Relaxed structures from a DFT study of interstitial F in amorphous Ga-Zn oxide (Ga:Zn = 1:5)

They can include metastable forms and reference structures, such as a clean host or a free molecule. Learned potentials proposed many of the starting structures, and made any amorphous part.

A periodic cell (FGa12O78Zn60, charge -1), relaxed in r2SCAN:
151
Lattice="12.3414 0 0 0 12.3414 0 0 0 12.3414" pbc="T T T"
Zn 3.503 7.581 0.009
Zn 6.271 2.61 0.306
Zn 3.178 10.234 0.298
Ga 0.297 11.714 0.281
O 0.896 3.845 0.493
Zn 2.818 2.789 0.56
Zn 6.395 10.942 0.584
O 4.793 3.775 0.727
O 4.493 11.588 0.731
Zn 11.864 8.317 0.815
O 8.011 2.253 0.932
Zn 8.646 8.336 0.885
Ga 1.53 5.51 1.004
O 9.841 0.086 1.35
O 6.805 9.11 1.324
O 0.216 0.795 1.389
Zn 9.167 3.85 1.355
O 0.151 6.622 1.425
O 0.008 10.218 1.406
Ga 6.236 7.356 1.511
O 2.844 8.73 1.463
O 7.87 6.558 1.649
Zn 0.262 2.756 2.037
O 10.217 8.652 1.965
Zn 10.354 10.612 2.003
Ga 8.282 0.823 2.097
Zn 4.494 4.981 2.224
O 7.078 11.817 2.167
O 2.414 2.405 2.345
O 10.942 3.75 2.438
O 2.581 5.327 2.511
Zn 1.489 9.798 2.593
Zn 11.498 5.606 2.736
Zn 4.321 11.75 2.712
O 5.002 6.912 2.793
Zn 1.612 0.718 2.854
Zn 11.023 0.639 2.998
O 8.236 3.977 3.215
Zn 3.86 8.509 3.2
Zn 6.984 10.077 3.174
O 2.375 11.436 3.288
Zn 8.218 5.922 3.414
O 5.014 10.063 3.52
O 4.729 1.027 3.633
O 9.021 1.295 3.736
O 0.116 1.598 3.824
Zn 3.727 2.639 3.8
Ga 9.991 8.217 3.78
O 5.004 4.144 3.876
O 10.09 6.345 3.929
O 10.418 11.337 3.868
Zn 9.798 3.089 3.97
O 8.295 8.868 4.057
O 2.187 8.96 4.228
Ga 2.209 5.237 4.347
Zn 6.777 3.611 4.431
O 0.434 5.829 4.44
Zn 5.179 6.078 4.689
O 11.427 8.718 4.768
Zn 6.046 0.615 4.864
Zn 0.752 7.772 4.868
O 7.043 5.849 4.987
O 2.334 3.516 5.089
O 7.02 11.297 5.142
Zn 8.924 12.169 5.124
Zn 2.322 10.842 5.204
Zn 0.427 2.769 5.253
O 3.398 6.28 5.275
Zn 11.267 10.542 5.411
O 10.864 3.366 5.537
Zn 11.007 5.401 5.534
Zn 5.143 10.361 5.487
O 6.434 2.279 5.778
Zn 7.977 9.649 5.799
O 5.21 8.556 6.119
O 0.626 11.042 6.289
O 3.796 11.472 6.311
Zn 3.406 7.928 6.397
O 9.606 10.603 6.539
Ga 7.669 6.44 6.601
O 1.493 7.941 6.688
O 8.763 0.942 6.807
O 9.331 5.716 6.791
Zn 10.26 2.173 6.98
Zn 2.726 3.198 7.03
O 0.918 2.243 7.073
O 7.938 8.218 7.116
O 11.992 5.3 7.347
Zn 0.536 0.321 7.357
Ga 7.157 1.71 7.364
Zn 0.556 9.457 7.512
Zn 1.288 6.298 7.621
O 6.281 5.964 7.765
Zn 9.627 8.954 7.81
Zn 4.272 0.138 7.9
Zn 5.842 8.114 7.892
O 11.08 0.665 8.065
O 2.547 4.856 8.121
O 6.184 0.401 8.211
Zn 0.034 3.521 8.231
Ga 10.329 5.279 8.222
O 11.392 8.416 8.204
Zn 9.449 11.884 8.232
O 3.611 2.022 8.319
Zn 4.315 5.653 8.318
O 3.896 7.526 8.352
O 10.366 3.46 8.519
O 7.568 2.913 8.701
Zn 6.832 4.599 9.069
O 1.502 9.825 9.137
O 1.18 0.422 9.283
O 9.335 10.184 9.319
Zn 2.596 8.287 9.534
O 1.149 6.869 9.611
Zn 2.051 2.11 9.675
Zn 9.189 2.443 9.744
O 6.319 8.617 9.672
Zn 4.743 2.567 9.826
O 4.918 4.509 9.838
O 10.475 6.197 9.795
Ga 11.794 7.565 9.775
O 3.923 11.624 9.772
Zn 11.672 0.887 9.912
Zn 6.907 0.274 10.041
O 0.752 3.589 10.03
Ga 2.085 11.302 9.962
O 8.815 0.536 10.065
Zn 1.899 5.136 10.139
Zn 5.035 10.001 10.25
Zn 7.907 9.585 10.442
O 7.584 5.376 10.632
Zn 10.626 10.086 10.737
Zn 6.672 7.1 10.797
O 6.593 10.937 11.031
O 5.833 1.56 11.095
O 10.701 2.148 11.064
O 3.565 9.035 11.079
O 3.178 2.042 11.231
Ga 9.212 6.012 11.203
O 11.421 11.755 11.24
O 11.571 8.533 11.286
O 8.535 7.761 11.38
Zn 4.222 0.399 11.53
Zn 11.673 3.711 11.604
Zn 4.671 5.063 11.638
Zn 9.753 0.524 11.816
O 1.915 11.452 11.805
O 2.704 5.811 11.885
O 10.074 4.809 12.261
O 5.359 6.823 12.268
F 9.189 10.234 12.254

A periodic cell (FGa12O78Zn60, charge -1), relaxed in HSE06:
151
Lattice="12.3414 0 0 0 12.3414 0 0 0 12.3414" pbc="T T T"
Zn 3.508 7.586 0.015
Zn 6.268 2.604 0.309
Zn 3.178 10.235 0.283
Ga 0.293 11.705 0.281
O 0.897 3.851 0.49
Zn 2.817 2.805 0.554
Zn 6.386 10.938 0.59
O 4.793 3.782 0.721
O 4.487 11.588 0.732
Zn 11.857 8.312 0.806
O 8.005 2.256 0.947
Zn 8.638 8.331 0.896
Ga 1.528 5.511 1.005
O 9.839 0.077 1.345
O 6.8 9.108 1.33
O 0.208 0.785 1.387
Zn 9.171 3.847 1.355
O 0.155 6.621 1.424
O 0.013 10.212 1.404
Ga 6.234 7.359 1.517
O 2.849 8.741 1.462
O 7.86 6.564 1.665
Zn 0.266 2.751 2.029
O 10.217 8.652 1.962
Zn 10.37 10.611 2.014
Ga 8.292 0.82 2.093
Zn 4.485 4.981 2.223
O 7.086 11.822 2.162
O 2.418 2.395 2.335
O 10.948 3.755 2.43
O 2.572 5.317 2.512
Zn 1.499 9.803 2.594
Zn 11.505 5.611 2.745
Zn 4.315 11.751 2.717
Zn 1.6 0.72 2.847
O 4.995 6.914 2.786
Zn 11.019 0.639 2.998
O 8.241 3.978 3.224
Zn 3.859 8.521 3.199
Zn 6.981 10.089 3.178
O 2.368 11.443 3.289
Zn 8.225 5.918 3.422
O 5.015 10.068 3.526
O 4.726 1.024 3.638
O 9.038 1.292 3.724
O 0.112 1.609 3.815
Zn 3.726 2.638 3.79
Ga 9.995 8.219 3.775
O 5.003 4.144 3.868
O 10.093 6.352 3.931
O 10.425 11.339 3.871
Zn 9.809 3.089 3.961
O 8.308 8.878 4.05
O 2.189 8.966 4.232
Ga 2.21 5.234 4.347
Zn 6.774 3.624 4.438
O 0.441 5.83 4.444
Zn 5.178 6.075 4.672
O 11.43 8.717 4.759
Zn 6.041 0.621 4.87
Zn 0.758 7.777 4.876
O 7.041 5.849 4.993
O 2.334 3.517 5.086
O 7.019 11.299 5.144
Zn 8.92 12.169 5.121
Zn 2.315 10.853 5.205
Zn 0.427 2.769 5.251
O 3.398 6.273 5.271
Zn 11.264 10.534 5.41
O 10.864 3.369 5.536
Zn 11.005 5.401 5.539
Zn 5.142 10.359 5.492
O 6.448 2.279 5.779
Zn 7.982 9.643 5.793
O 5.21 8.563 6.132
O 0.62 11.042 6.295
O 3.799 11.481 6.306
Zn 3.414 7.909 6.405
O 9.602 10.601 6.537
Ga 7.671 6.435 6.601
O 1.499 7.937 6.693
O 8.763 0.947 6.801
O 9.326 5.708 6.799
Zn 10.255 2.18 6.982
Zn 2.718 3.197 7.031
O 0.911 2.244 7.072
O 7.944 8.207 7.107
Zn 0.528 0.322 7.365
Ga 7.162 1.712 7.365
O 11.988 5.305 7.352
Zn 0.566 9.451 7.518
Zn 1.287 6.297 7.628
O 6.285 5.958 7.761
Zn 9.626 8.963 7.811
Zn 4.277 0.141 7.901
Zn 5.85 8.096 7.896
O 11.074 0.668 8.066
O 2.548 4.854 8.122
O 6.189 0.408 8.207
Zn 0.036 3.528 8.231
Ga 10.33 5.275 8.221
O 11.391 8.421 8.21
Zn 9.445 11.886 8.226
O 3.608 2.022 8.319
Zn 4.316 5.648 8.325
O 3.898 7.518 8.359
O 10.37 3.463 8.519
O 7.574 2.918 8.691
Zn 6.83 4.597 9.074
O 1.512 9.828 9.137
O 1.177 0.415 9.286
O 9.332 10.186 9.318
Zn 2.593 8.285 9.534
O 1.143 6.867 9.614
Zn 2.051 2.099 9.676
Zn 9.193 2.437 9.739
O 6.325 8.62 9.672
Zn 4.727 2.571 9.837
O 4.919 4.509 9.845
O 10.47 6.198 9.788
Ga 11.79 7.56 9.77
O 3.917 11.62 9.771
Zn 11.666 0.871 9.911
Zn 6.904 0.28 10.043
O 0.757 3.585 10.027
Ga 2.084 11.301 9.964
O 8.812 0.537 10.065
Zn 1.891 5.138 10.139
Zn 5.036 9.998 10.25
Zn 7.901 9.597 10.442
O 7.589 5.386 10.624
Zn 10.623 10.079 10.737
Zn 6.685 7.111 10.81
O 6.582 10.943 11.034
O 5.828 1.562 11.098
O 10.705 2.142 11.061
O 3.569 9.029 11.077
O 3.176 2.033 11.232
Ga 9.213 6.012 11.195
O 11.423 11.745 11.243
O 11.571 8.526 11.277
O 8.543 7.754 11.39
Zn 4.225 0.393 11.523
Zn 11.671 3.709 11.597
Zn 4.673 5.075 11.641
Zn 9.765 0.523 11.812
O 1.905 11.444 11.801
O 2.701 5.817 11.891
O 10.067 4.807 12.249
F 9.178 10.229 12.237
O 5.364 6.829 12.274
